Relaxed point defects in TeS4Cd5 (I-4)

Each is one defect in a periodic cell, named by the atoms that it adds and removes. Nearby atoms may have rearranged, and its site needn't be the most stable one. Unless it was free, the lattice is the bulk crystal's, which may come from another functional.

Cd in place of one Te atom (Cd26S20Te4, charge +1, atomic moments summing to 0.4 μB), relaxed in r2SCAN:
50
Lattice="0 9.4907 0 -9.4907 0 0 -4.7453 4.7453 15.0341" pbc="T T T"
S -3.759 1.82 0.023
S -1.84 5.747 0.044
Cd -9.443 9.435 0.032
Cd -2.74 3.763 1.359
Cd -6.788 5.773 1.365
Cd -4.767 9.465 1.504
Cd -1.13 7.551 1.745
Cd -8.353 2.225 1.849
S -0.972 2.88 2.991
Te -4.777 4.729 3.004
S -8.598 6.581 2.979
S -6.617 10.386 3.019
S -3.011 8.562 3.096
Cd -7.528 8.414 4.396
Cd -2.042 10.507 4.41
Cd -9.52 4.75 4.53
Cd -5.795 2.725 4.683
Cd -3.762 6.724 4.711
S -7.675 3.801 6.02
S -11.349 5.679 6.039
S -5.72 7.653 6.025
Te -9.509 9.489 6.031
S -3.831 11.346 6.022
Cd -2.74 3.713 7.394
Cd -6.783 5.772 7.368
Cd -4.764 9.494 7.519
Cd -10.543 7.48 7.682
Cd -8.465 11.5 7.675
S -10.438 2.887 9.031
Te -4.768 4.751 9.026
S -8.55 6.606 9.018
S -2.923 8.568 9.037
S -6.589 10.441 9.045
Cd -7.48 8.48 10.371
Cd -11.523 10.517 10.399
Cd -9.457 4.732 10.476
Cd -3.706 6.754 10.644
Cd -5.752 12.221 10.668
S -11.265 5.747 11.977
S -5.659 7.657 12.043
Te -9.486 9.5 12.045
S -3.811 11.358 12.075
S -7.639 13.268 12.07
Cd -6.98 5.892 13.184
Cd -12.172 13.295 13.278
Cd -4.774 9.519 13.568
Cd -10.489 7.473 13.69
Cd -8.503 11.499 13.73
S -12.408 8.509 15.032
S -10.514 12.414 15.022

Cd in place of one Te atom (Cd26S20Te4, charge -1, atomic moments summing to 0.5 μB), loosely relaxed in r2SCAN:
50
Lattice="0 9.4907 0 -9.4907 0 0 -4.7453 4.7453 15.0341" pbc="T T T"
S -7.695 3.667 0.102
S -1.83 5.842 0.102
Cd -9.512 9.513 0.136
Cd -2.7 3.715 1.248
Cd -6.819 5.784 1.266
Cd -4.755 9.501 1.385
Cd -8.487 1.804 1.882
Cd -1.003 7.72 1.876
Te -4.758 4.744 2.914
S -0.993 2.948 3.037
S -8.527 6.55 3.049
S -3.067 8.576 3.107
S -6.445 10.41 3.12
Cd -7.425 8.426 4.365
Cd -2.092 10.559 4.355
Cd -9.508 4.747 4.55
Cd -5.751 2.803 4.675
Cd -3.77 6.699 4.665
Te -9.506 9.494 5.943
S -7.652 3.814 6.054
S -11.365 5.688 6.052
S -5.694 7.611 6.066
S -3.82 11.381 6.062
Cd -2.767 3.747 7.434
Cd -6.767 5.761 7.436
Cd -4.765 9.5 7.509
Cd -10.523 7.514 7.632
Cd -8.5 11.484 7.636
S -10.451 2.879 9.015
S -8.575 6.633 9.013
S -2.889 8.603 8.995
S -6.633 10.409 8.998
Te -4.764 4.759 9.115
Cd -7.536 8.498 10.428
Cd -11.489 10.512 10.438
Cd -9.516 4.759 10.474
Cd -3.71 6.867 10.675
Cd -5.816 12.144 10.681
S -11.286 5.799 11.962
S -5.686 7.73 12.014
S -3.842 11.283 12.032
S -7.744 13.203 11.955
Te -9.511 9.501 12.136
Cd -6.393 5.52 13.12
Cd -12.581 13.465 13.152
Cd -4.767 9.498 13.664
Cd -10.469 7.419 13.804
Cd -8.541 11.577 13.797
S -8.331 6.48 14.905
S -10.683 12.513 14.916

One interstitial Cd atom (Cd51S40Te10, charge +2), relaxed in r2SCAN:
101
Lattice="-9.4907 -9.4907 -6.0136 -14.236 4.7453 -3.0068 9.4907 0 -12.0273" pbc="T T T"
S -11.372 -3.872 -18.108
S -3.805 -7.625 -18.04
S -7.66 -5.683 -18.027
Cd -12.217 -5.81 -16.705
Cd -2.741 -5.765 -16.668
Cd -6.669 -3.756 -16.746
Cd -10.5 -2.037 -16.68
Cd 0.997 -7.481 -16.442
S -10.44 -6.652 -15.077
Te -14.27 -4.817 -15.079
S -0.93 -6.588 -15.04
Te -4.75 -4.749 -14.999
S -8.581 -2.924 -15.008
S 0.961 -2.903 -15.034
S -12.356 -0.983 -15.003
S -2.904 -0.955 -15.018
S -6.564 0.966 -15.038
Cd -2.024 -8.435 -13.69
Cd -7.312 -0.982 -13.656
Cd 2.017 -1 -13.702
Cd -2.009 1.018 -13.687
Cd -0.055 -4.709 -13.585
Cd -9.442 -4.986 -13.504
Cd -18.988 -4.727 -13.491
Cd -10.431 -1.907 -13.548
Cd -5.762 -6.787 -13.369
Cd -13.467 -2.831 -13.377
Cd -3.669 -2.745 -13.371
Cd 5.799 -2.693 -13.372
Cd -5.756 2.754 -13.375
S 3.818 -1.801 -12.053
S -3.799 -7.668 -12.025
S -17.141 -5.691 -12.011
S -7.61 -5.717 -11.966
S -11.347 -3.767 -12.023
S -1.817 -3.831 -11.992
S -5.643 -1.871 -12.001
S -15.255 -1.817 -11.981
Te -0.001 -0.019 -12.038
Te -9.43 0.134 -11.953
S -3.805 1.821 -12.046
S -7.648 3.819 -12.03
Cd -2.787 -5.773 -10.665
Cd 2.678 -3.562 -10.673
Cd -12.258 -5.845 -10.589
Cd -16.294 -3.731 -10.64
Cd -6.751 -3.72 -10.64
Cd -14.253 0.016 -10.496
Cd -4.723 0.006 -10.513
Cd 4.744 0.035 -10.523
Cd -1.044 -2.001 -10.367
Cd 1.054 1.975 -10.402
Cd -8.449 -7.514 -10.332
Cd -10.519 -1.95 -10.215
Cd -8.33 2.243 -10.175
S -6.578 -8.557 -8.975
S -10.415 -6.573 -9.018
Te -14.243 -4.71 -9.009
Te -4.756 -4.741 -8.987
S -18.057 -2.901 -9.003
S -8.543 -2.912 -9.005
S 0.921 -2.891 -8.999
S -2.913 -0.956 -9
S -12.429 -0.914 -8.966
S -6.562 0.92 -8.983
S 2.907 0.936 -9.003
S -10.44 2.917 -8.997
Cd -11.515 -8.437 -7.66
Cd -16.962 -1.032 -7.677
Cd -2.01 0.988 -7.65
Cd -18.969 -4.78 -7.552
Cd -7.475 -1.041 -7.631
Cd 2.012 -1.014 -7.642
Cd -11.501 1.045 -7.614
Cd -9.497 -4.745 -7.485
Cd -15.258 -6.737 -7.364
Cd -5.782 -6.756 -7.348
Cd -13.202 -2.733 -7.323
Cd -3.713 -2.735 -7.341
Cd -5.775 2.718 -7.319
S -7.65 -5.674 -5.995
S -11.33 -3.806 -5.98
S -1.84 -3.794 -5.983
S -15.186 -1.824 -6.011
S -5.676 -1.828 -6.009
Te -9.486 -0.01 -5.996
Te 0.003 -0.001 -5.991
S -3.789 1.84 -6.018
S -13.304 1.852 -6.008
Cd -6.759 -3.702 -4.673
Cd -12.218 3.706 -4.639
Cd -14.207 0.005 -4.51
Cd -4.747 0.008 -4.497
Cd -8.451 2.003 -4.358
Cd -10.515 -2.014 -4.344
Cd -1.037 -2.002 -4.339
Te -4.71 -4.677 -3.039
S -2.906 -0.916 -2.993
S -6.571 0.967 -2.993
S -10.426 2.879 -3.021
Te -0.018 -0.004 -0.022

One Te vacancy (Cd50S40Te9, charge +2), relaxed in r2SCAN:
99
Lattice="-9.4907 -9.4907 -6.0136 -14.236 4.7453 -3.0068 9.4907 0 -12.0273" pbc="T T T"
S -3.756 -7.676 -18.029
S -7.643 -5.691 -18.031
S -11.318 -3.841 -18.035
Cd -2.725 -5.739 -16.701
Cd -6.737 -3.714 -16.699
Cd -12.241 -5.775 -16.631
Cd -4.722 -0.034 -16.524
Cd -10.497 -2.014 -16.364
Cd 1.241 -7.112 -16.08
S -0.95 -6.607 -15.051
S -8.53 -2.903 -15.051
S 0.939 -2.932 -15.061
S -6.581 0.982 -15.058
S -10.423 -6.582 -15.043
Te -14.239 -4.751 -14.991
Te -4.739 -4.755 -15.041
S -12.395 -0.951 -15.046
S -2.903 -0.96 -15.021
Cd -7.484 -1.028 -13.694
Cd 1.988 -1.046 -13.698
Cd -2.018 0.995 -13.684
Cd -1.996 -8.462 -13.624
Cd -18.962 -4.721 -13.542
Cd -9.48 -4.741 -13.536
Cd -0.02 -4.725 -13.505
Cd -5.785 -6.757 -13.394
Cd -13.192 -2.713 -13.371
Cd -3.728 -2.75 -13.368
Cd 5.72 -2.749 -13.387
Cd -5.989 2.364 -13.078
S -3.812 -7.636 -12.037
S -17.163 -5.687 -11.999
S -7.64 -5.666 -12.022
S -11.306 -3.782 -12.026
S -1.852 -3.81 -12.005
S 3.779 -1.856 -12.045
S -15.168 -1.845 -12.031
S -5.691 -1.81 -12.044
Te -9.478 0.031 -12.041
Te -0.004 0.002 -12.035
S -3.8 1.86 -12.042
S -7.662 3.838 -12.018
Cd -12.206 -5.743 -10.706
Cd -16.211 -3.731 -10.676
Cd -6.765 -3.683 -10.679
Cd 2.715 -3.733 -10.672
Cd -2.732 -5.779 -10.648
Cd -14.242 0.006 -10.536
Cd -4.737 -0.012 -10.492
Cd 4.704 -0.031 -10.544
Cd -8.447 -7.481 -10.429
Cd -10.505 -1.983 -10.389
Cd -1.032 -2.006 -10.376
Cd 1.032 2.004 -10.376
Cd -8.495 2.024 -10.34
S -6.597 -8.529 -8.993
S -10.391 -6.578 -9.028
Te -14.212 -4.769 -9.013
Te -4.762 -4.735 -9.027
S -18.004 -2.901 -9.03
S -8.553 -2.885 -9.028
S 0.937 -2.91 -9.037
S -12.397 -0.938 -9.033
S -2.9 -0.932 -9.006
S 2.911 0.932 -9.021
S -6.593 0.957 -9.019
S -10.45 2.919 -9.009
Cd -11.862 -8.264 -7.98
Cd -16.947 -1.019 -7.663
Cd -7.494 -1.003 -7.669
Cd 2.018 -1.044 -7.687
Cd -11.515 1.009 -7.69
Cd -2.031 1.052 -7.666
Cd -18.931 -4.722 -7.53
Cd -9.5 -4.696 -7.515
Cd -5.72 -6.747 -7.356
Cd -13.206 -2.724 -7.391
Cd -3.711 -2.737 -7.381
Cd -15.262 -6.76 -7.348
Cd -5.797 2.719 -7.338
S -7.659 -5.725 -6.031
S -11.33 -3.786 -6.015
S -1.842 -3.801 -6.012
S -15.163 -1.834 -6.026
S -5.696 -1.848 -6.045
Te -18.989 -0.019 -6.034
Te -9.5 0.031 -6.006
Te 0.004 0.008 -6.044
S -13.333 1.843 -6.018
S -3.809 1.844 -6.002
Cd -11.853 3.514 -4.963
Cd -6.752 -3.71 -4.681
Cd -4.771 -0.02 -4.539
Cd -10.508 -2 -4.369
Cd -1.035 -1.992 -4.417
Cd -8.441 2.01 -4.33
S -2.903 -0.961 -2.993
S -6.571 0.932 -2.982
S -10.466 2.92 -2.988

One Cd vacancy (Cd49S40Te10, charge -2), relaxed in r2SCAN:
99
Lattice="-9.4907 -9.4907 -6.0136 -14.236 4.7453 -3.0068 9.4907 0 -12.0273" pbc="T T T"
Cd -9.559 -4.725 -19.488
S -11.407 -3.816 -18.098
S -3.791 -7.66 -18.047
S -7.636 -5.699 -18.045
Te 0.176 -9.155 -17.784
Cd -12.18 -5.735 -16.739
Cd -6.786 -3.719 -16.68
Cd -2.647 -5.831 -16.628
Cd -10.586 -2.113 -16.48
Cd -4.752 0.001 -16.536
S -0.864 -6.675 -15.115
Te -14.242 -4.764 -15.063
Te -4.745 -4.756 -15.054
S -10.427 -6.602 -15.026
Te 4.711 -4.747 -15.024
S -8.571 -2.881 -15.042
S 0.937 -2.923 -15.038
S -12.4 -0.953 -15.047
S -2.905 -0.945 -15.026
S -6.563 0.972 -15.011
Cd -1.997 -8.399 -13.739
Cd 2.005 -1.059 -13.683
Cd -7.467 -1.014 -13.691
Cd -2.027 1.05 -13.677
Cd -0.04 -4.862 -13.623
Cd -19.011 -4.744 -13.504
Cd -9.487 -4.74 -13.538
Cd -5.686 2.897 -13.505
Cd -5.768 -6.756 -13.38
Cd -13.209 -2.755 -13.421
Cd -3.713 -2.755 -13.39
Cd 5.781 -2.749 -13.389
S -3.815 -7.676 -12.03
S -17.148 -5.698 -12.014
S -7.655 -5.695 -12.011
S -11.341 -3.818 -12.017
S -1.827 -3.819 -12.035
S -15.172 -1.851 -12.043
S -5.686 -1.849 -12.037
S 3.808 -1.841 -12.031
Te -9.499 0.006 -12.037
Te -0.004 0.001 -12.029
S -3.821 1.849 -12.042
S -7.629 3.799 -12.027
Cd -2.737 -5.785 -10.692
Cd -16.278 -3.707 -10.665
Cd -6.753 -3.725 -10.658
Cd 2.714 -3.735 -10.704
Cd -12.208 -5.801 -10.65
Cd -14.252 -0.004 -10.524
Cd -4.749 0.016 -10.545
Cd 4.772 0.002 -10.516
Cd -10.535 -2.01 -10.38
Cd -1.047 -2.022 -10.391
Cd -8.439 2.025 -10.393
Cd 1.033 2.021 -10.378
Cd -8.457 -7.477 -10.336
S -6.601 -8.568 -8.984
S -10.437 -6.607 -9.011
Te -4.753 -4.785 -9.006
Te -14.248 -4.746 -9.032
S -18.066 -2.909 -9.032
S -8.563 -2.9 -9.042
S 0.931 -2.909 -9.033
S -12.406 -0.928 -9.001
S -2.916 -0.945 -9.014
S -6.592 0.922 -9.005
S 2.905 0.93 -9.009
S -10.425 2.892 -9.028
Cd -7.471 -1.056 -7.653
Cd -17.018 -1.036 -7.656
Cd 2.011 -1.038 -7.661
Cd -2.017 1.022 -7.658
Cd -11.518 1.049 -7.633
Cd -11.343 -8.539 -7.519
Cd -9.434 -4.777 -7.481
Cd -15.243 -6.777 -7.358
Cd -13.211 -2.742 -7.359
Cd -3.735 -2.749 -7.374
Cd -5.775 2.741 -7.376
Cd -5.886 -6.741 -7.287
S -7.735 -5.752 -5.951
S -11.349 -3.821 -6.013
S -1.851 -3.809 -5.997
S -5.68 -1.851 -5.998
S -15.192 -1.839 -6.025
Te -9.498 -0.019 -6.007
Te 0 -0.007 -5.998
S -3.814 1.827 -6.011
S -13.303 1.868 -5.988
Cd -6.814 -3.805 -4.719
Cd -4.729 -0.016 -4.479
Cd -12.382 3.795 -4.52
Cd -10.525 -2.053 -4.36
Cd -1.042 -2.016 -4.34
Cd -8.484 2.01 -4.347
S -2.877 -0.918 -2.956
S -6.595 0.928 -2.994
S -10.444 2.905 -3.018
